Relaxed surfaces of Th4C3N (R-3m)

Miller indices refer to the conventional cell with roughly a = 3.8 Å, c = 36.8 Å. A slab's termination, or an adsorbate's site, needn't be the most stable one. Unless it was free, the lattice is the bulk crystal's, which may come from another functional.

A (01-18) slab (9 C, 3 N and 12 Th atoms), relaxed in r2SCAN:
24
Lattice="3.7791 0 0 0 15.0694 0 0 0 21.1124" pbc="T T F"
Th 1.89 13.161 7.942
Th 1.89 1.856 8.028
Th 1.89 5.637 8.004
Th 1.89 9.386 7.958
C 0 0.077 8.092
N 0 3.629 8.113
C 0 7.416 8.064
C 0 11.318 8.065
Th 0 3.747 10.548
C 1.89 5.554 10.496
Th 0 11.26 10.549
N 1.89 1.848 10.556
Th 0 7.506 10.564
C 1.89 9.383 10.556
C 1.89 13.212 10.617
Th 0 15.019 10.565
N 0 0.067 12.999
C 0 3.62 13.02
C 0 7.448 13.047
C 0 11.35 13.048
Th 1.89 1.841 13.084
Th 1.89 13.129 13.109
Th 1.89 5.605 13.17
Th 1.89 9.38 13.154

A (01-18) slab with H added as an adsorbate (18 C, 1 H, 6 N and 24 Th atoms), relaxed in r2SCAN with the first 32 atoms held:
49
Lattice="7.5583 0 0 0 15.0694 0 0 0 21.1124" pbc="T T F"
Th 1.89 9.386 6.708
Th 5.669 9.386 6.708
Th 1.89 13.161 6.692
Th 5.669 13.161 6.692
C 0 0.077 6.842
C 3.779 0.077 6.842
Th 1.89 1.856 6.778
Th 5.669 1.856 6.778
Th 1.89 5.637 6.754
Th 5.669 5.637 6.754
C 0 7.416 6.814
C 3.779 7.416 6.814
C 0 11.318 6.815
C 3.779 11.318 6.815
N 0 3.629 6.863
N 3.779 3.629 6.863
C 1.89 5.554 9.246
C 5.669 5.554 9.246
N 1.89 1.848 9.306
N 5.669 1.848 9.306
Th 0 3.747 9.298
Th 3.779 3.747 9.298
Th 0 7.506 9.314
Th 3.779 7.506 9.314
C 1.89 9.383 9.306
C 5.669 9.383 9.306
Th 0 11.26 9.299
Th 3.779 11.26 9.299
Th 0 15.019 9.315
Th 3.779 15.019 9.315
C 1.89 13.212 9.367
C 5.669 13.212 9.367
N 0 0.22 11.759
Th 1.845 1.866 11.826
Th 5.714 1.866 11.826
C 0 3.598 11.802
C 3.779 3.666 11.776
C 0 7.482 11.805
C 3.779 7.462 11.797
C 0 11.263 11.843
C 3.779 11.384 11.817
N 3.779 14.828 11.782
Th 1.897 5.585 11.912
Th 5.662 5.585 11.912
Th 1.915 9.322 11.891
Th 5.643 9.322 11.891
Th 1.972 13.176 11.852
Th 5.586 13.176 11.852
H 0 11.196 12.98

A (01-18) slab with N added as an adsorbate (18 C, 7 N and 24 Th atoms), relaxed in r2SCAN with the first 32 atoms held:
49
Lattice="7.5583 0 0 0 15.0694 0 0 0 21.1124" pbc="T T F"
Th 1.89 9.386 6.708
Th 5.669 9.386 6.708
Th 1.89 13.161 6.692
Th 5.669 13.161 6.692
C 0 0.077 6.842
C 3.779 0.077 6.842
Th 1.89 1.856 6.778
Th 5.669 1.856 6.778
Th 1.89 5.637 6.754
Th 5.669 5.637 6.754
C 0 7.416 6.814
C 3.779 7.416 6.814
C 0 11.318 6.815
C 3.779 11.318 6.815
N 0 3.629 6.863
N 3.779 3.629 6.863
C 1.89 5.554 9.246
C 5.669 5.554 9.246
N 1.89 1.848 9.306
N 5.669 1.848 9.306
Th 0 3.747 9.298
Th 3.779 3.747 9.298
Th 0 7.506 9.314
Th 3.779 7.506 9.314
C 1.89 9.383 9.306
C 5.669 9.383 9.306
Th 0 11.26 9.299
Th 3.779 11.26 9.299
Th 0 15.019 9.315
Th 3.779 15.019 9.315
C 1.89 13.212 9.367
C 5.669 13.212 9.367
N 3.712 0.321 11.736
C 7.448 3.651 11.748
Th 5.565 1.932 11.831
C 3.772 3.66 11.791
C 3.653 7.29 11.795
C 7.329 7.526 11.795
C 0.053 11.353 11.806
N 0.441 14.927 11.78
Th 1.883 1.803 11.884
Th 1.9 5.533 11.917
Th 1.716 9.248 11.942
Th 5.586 9.448 11.889
Th 1.982 13.092 11.875
Th 5.93 13.278 11.889
Th 5.635 5.629 11.965
N 3.339 10.791 12.042
C 4.257 11.746 12.031

A (01-18) slab with N added as an adsorbate (18 C, 7 N and 24 Th atoms), relaxed in r2SCAN with the first 32 atoms held:
49
Lattice="7.5583 0 0 0 15.0694 0 0 0 21.1124" pbc="T T F"
Th 1.89 9.386 6.708
Th 5.669 9.386 6.708
Th 1.89 13.161 6.692
Th 5.669 13.161 6.692
C 0 0.077 6.842
C 3.779 0.077 6.842
Th 1.89 1.856 6.778
Th 5.669 1.856 6.778
Th 1.89 5.637 6.754
Th 5.669 5.637 6.754
C 0 7.416 6.814
C 3.779 7.416 6.814
C 0 11.318 6.815
C 3.779 11.318 6.815
N 0 3.629 6.863
N 3.779 3.629 6.863
C 1.89 5.554 9.246
C 5.669 5.554 9.246
N 1.89 1.848 9.306
N 5.669 1.848 9.306
Th 0 3.747 9.298
Th 3.779 3.747 9.298
Th 0 7.506 9.314
Th 3.779 7.506 9.314
C 1.89 9.383 9.306
C 5.669 9.383 9.306
Th 0 11.26 9.299
Th 3.779 11.26 9.299
Th 0 15.019 9.315
Th 3.779 15.019 9.315
C 1.89 13.212 9.367
C 5.669 13.212 9.367
C 0 3.672 11.639
N 3.779 0.132 11.736
N 0 15.03 11.732
C 3.779 3.614 11.773
C 3.779 7.444 11.809
C 0 7.463 11.801
C 3.779 11.339 11.793
C 0 11.368 11.801
Th 1.882 1.868 11.892
Th 5.676 1.868 11.892
Th 1.887 5.597 11.943
Th 5.671 5.597 11.943
Th 1.892 9.371 11.915
Th 5.666 9.371 11.915
Th 1.873 13.129 11.87
Th 5.685 13.129 11.87
N 0 3.416 12.942

A (01-18) slab (18 C, 6 N and 24 Th atoms), relaxed in r2SCAN with the first 32 atoms held:
48
Lattice="7.5583 0 0 0 15.0694 0 0 0 21.1124" pbc="T T F"
Th 1.89 9.386 6.708
Th 5.669 9.386 6.708
Th 1.89 13.161 6.692
Th 5.669 13.161 6.692
C 0 0.077 6.842
C 3.779 0.077 6.842
Th 1.89 1.856 6.778
Th 5.669 1.856 6.778
Th 1.89 5.637 6.754
Th 5.669 5.637 6.754
C 0 7.416 6.814
C 3.779 7.416 6.814
C 0 11.318 6.815
C 3.779 11.318 6.815
N 0 3.629 6.863
N 3.779 3.629 6.863
C 1.89 5.554 9.246
C 5.669 5.554 9.246
N 1.89 1.848 9.306
N 5.669 1.848 9.306
Th 0 3.747 9.298
Th 3.779 3.747 9.298
Th 0 7.506 9.314
Th 3.779 7.506 9.314
C 1.89 9.383 9.306
C 5.669 9.383 9.306
Th 0 11.26 9.299
Th 3.779 11.26 9.299
Th 0 15.019 9.315
Th 3.779 15.019 9.315
C 1.89 13.212 9.367
C 5.669 13.212 9.367
N 0 0.062 11.75
N 3.779 0.066 11.757
Th 1.891 1.837 11.838
Th 5.667 1.837 11.838
C 0 3.61 11.766
C 3.779 3.613 11.77
C 0 7.436 11.796
C 3.779 7.436 11.796
C 0 11.343 11.801
C 3.779 11.343 11.8
Th 1.89 5.606 11.923
Th 5.669 5.606 11.923
Th 1.89 9.379 11.906
Th 5.668 9.379 11.906
Th 1.889 13.125 11.862
Th 5.669 13.125 11.862

A (01-18) slab (18 C, 6 N and 24 Th atoms), relaxed in HSE06+D4 with the first 32 atoms held:
48
Lattice="7.5583 0 0 0 15.0694 0 0 0 21.1124" pbc="T T F"
Th 1.89 9.386 6.708
Th 5.669 9.386 6.708
Th 1.89 13.161 6.692
Th 5.669 13.161 6.692
C 0 0.077 6.842
C 3.779 0.077 6.842
Th 1.89 1.856 6.778
Th 5.669 1.856 6.778
Th 1.89 5.637 6.754
Th 5.669 5.637 6.754
C 0 7.416 6.814
C 3.779 7.416 6.814
C 0 11.318 6.815
C 3.779 11.318 6.815
N 0 3.629 6.863
N 3.779 3.629 6.863
C 1.89 5.554 9.246
C 5.669 5.554 9.246
N 1.89 1.848 9.306
N 5.669 1.848 9.306
Th 0 3.747 9.298
Th 3.779 3.747 9.298
Th 0 7.506 9.314
Th 3.779 7.506 9.314
C 1.89 9.383 9.306
C 5.669 9.383 9.306
Th 0 11.26 9.299
Th 3.779 11.26 9.299
Th 0 15.019 9.315
Th 3.779 15.019 9.315
C 1.89 13.212 9.367
C 5.669 13.212 9.367
N 0 0.063 11.711
N 3.779 0.063 11.711
C 0 3.595 11.741
C 3.779 3.595 11.741
Th 1.89 1.844 11.786
Th 5.669 1.844 11.786
C 0 7.44 11.771
C 3.779 7.44 11.771
Th 1.89 9.377 11.847
Th 5.669 9.377 11.847
C 0 11.357 11.772
C 3.779 11.357 11.772
Th 1.89 13.123 11.818
Th 5.669 13.123 11.818
Th 1.89 5.608 11.857
Th 5.669 5.608 11.857

A (01-18) slab with H added as an adsorbate (18 C, 1 H, 6 N and 24 Th atoms), relaxed in HSE06+D4 with the first 32 atoms held:
49
Lattice="7.5583 0 0 0 15.0694 0 0 0 21.1124" pbc="T T F"
Th 1.89 9.386 6.708
Th 5.669 9.386 6.708
Th 1.89 13.161 6.692
Th 5.669 13.161 6.692
C 0 0.077 6.842
C 3.779 0.077 6.842
Th 1.89 1.856 6.778
Th 5.669 1.856 6.778
Th 1.89 5.637 6.754
Th 5.669 5.637 6.754
C 0 7.416 6.814
C 3.779 7.416 6.814
C 0 11.318 6.815
C 3.779 11.318 6.815
N 0 3.629 6.863
N 3.779 3.629 6.863
C 1.89 5.554 9.246
C 5.669 5.554 9.246
N 1.89 1.848 9.306
N 5.669 1.848 9.306
Th 0 3.747 9.298
Th 3.779 3.747 9.298
Th 0 7.506 9.314
Th 3.779 7.506 9.314
C 1.89 9.383 9.306
C 5.669 9.383 9.306
Th 0 11.26 9.299
Th 3.779 11.26 9.299
Th 0 15.019 9.315
Th 3.779 15.019 9.315
C 1.89 13.212 9.367
C 5.669 13.212 9.367
N 0 0.209 11.718
N 3.779 14.827 11.742
Th 1.846 1.873 11.773
Th 5.712 1.873 11.773
C 0 3.577 11.77
C 3.779 3.658 11.753
Th 1.898 5.586 11.845
Th 5.66 5.586 11.845
C 0 7.482 11.78
C 3.779 7.475 11.773
Th 1.912 9.319 11.831
Th 5.647 9.319 11.831
C 0 11.276 11.82
C 3.779 11.397 11.785
Th 1.974 13.172 11.81
Th 5.584 13.172 11.81
H 0 11.184 12.954

A (01-18) slab with N added as an adsorbate (18 C, 7 N and 24 Th atoms), relaxed in HSE06+D4 with the first 32 atoms held:
49
Lattice="7.5583 0 0 0 15.0694 0 0 0 21.1124" pbc="T T F"
Th 1.89 9.386 6.708
Th 5.669 9.386 6.708
Th 1.89 13.161 6.692
Th 5.669 13.161 6.692
C 0 0.077 6.842
C 3.779 0.077 6.842
Th 1.89 1.856 6.778
Th 5.669 1.856 6.778
Th 1.89 5.637 6.754
Th 5.669 5.637 6.754
C 0 7.416 6.814
C 3.779 7.416 6.814
C 0 11.318 6.815
C 3.779 11.318 6.815
N 0 3.629 6.863
N 3.779 3.629 6.863
C 1.89 5.554 9.246
C 5.669 5.554 9.246
N 1.89 1.848 9.306
N 5.669 1.848 9.306
Th 0 3.747 9.298
Th 3.779 3.747 9.298
Th 0 7.506 9.314
Th 3.779 7.506 9.314
C 1.89 9.383 9.306
C 5.669 9.383 9.306
Th 0 11.26 9.299
Th 3.779 11.26 9.299
Th 0 15.019 9.315
Th 3.779 15.019 9.315
C 1.89 13.212 9.367
C 5.669 13.212 9.367
N 3.77 0.332 11.708
C 7.5 3.624 11.728
N 0.427 14.922 11.742
Th 1.891 1.802 11.819
Th 5.569 1.954 11.787
C 3.756 3.663 11.77
C 3.654 7.314 11.768
C 7.304 7.562 11.773
Th 5.58 9.446 11.839
C 0.046 11.386 11.775
Th 1.956 13.083 11.832
Th 1.91 5.526 11.853
Th 5.63 5.649 11.887
Th 1.728 9.249 11.877
Th 5.909 13.268 11.853
N 3.334 10.795 11.991
C 4.243 11.748 11.99

A (01-18) slab with N added as an adsorbate (18 C, 7 N and 24 Th atoms), relaxed in HSE06+D4 with the first 32 atoms held:
49
Lattice="7.5583 0 0 0 15.0694 0 0 0 21.1124" pbc="T T F"
Th 1.89 9.386 6.708
Th 5.669 9.386 6.708
Th 1.89 13.161 6.692
Th 5.669 13.161 6.692
C 0 0.077 6.842
C 3.779 0.077 6.842
Th 1.89 1.856 6.778
Th 5.669 1.856 6.778
Th 1.89 5.637 6.754
Th 5.669 5.637 6.754
C 0 7.416 6.814
C 3.779 7.416 6.814
C 0 11.318 6.815
C 3.779 11.318 6.815
N 0 3.629 6.863
N 3.779 3.629 6.863
C 1.89 5.554 9.246
C 5.669 5.554 9.246
N 1.89 1.848 9.306
N 5.669 1.848 9.306
Th 0 3.747 9.298
Th 3.779 3.747 9.298
Th 0 7.506 9.314
Th 3.779 7.506 9.314
C 1.89 9.383 9.306
C 5.669 9.383 9.306
Th 0 11.26 9.299
Th 3.779 11.26 9.299
Th 0 15.019 9.315
Th 3.779 15.019 9.315
C 1.89 13.212 9.367
C 5.669 13.212 9.367
C 0 3.669 11.617
N 3.779 0.139 11.693
C 3.779 3.603 11.737
N 0 14.993 11.691
Th 1.886 1.873 11.834
Th 5.672 1.873 11.834
C 3.779 7.449 11.773
C 0 7.474 11.77
C 3.779 11.347 11.764
C 0 11.378 11.767
Th 1.87 13.126 11.825
Th 5.688 13.126 11.825
Th 1.887 5.593 11.877
Th 5.671 5.593 11.877
Th 1.893 9.363 11.858
Th 5.666 9.363 11.858
N 0 3.405 12.905
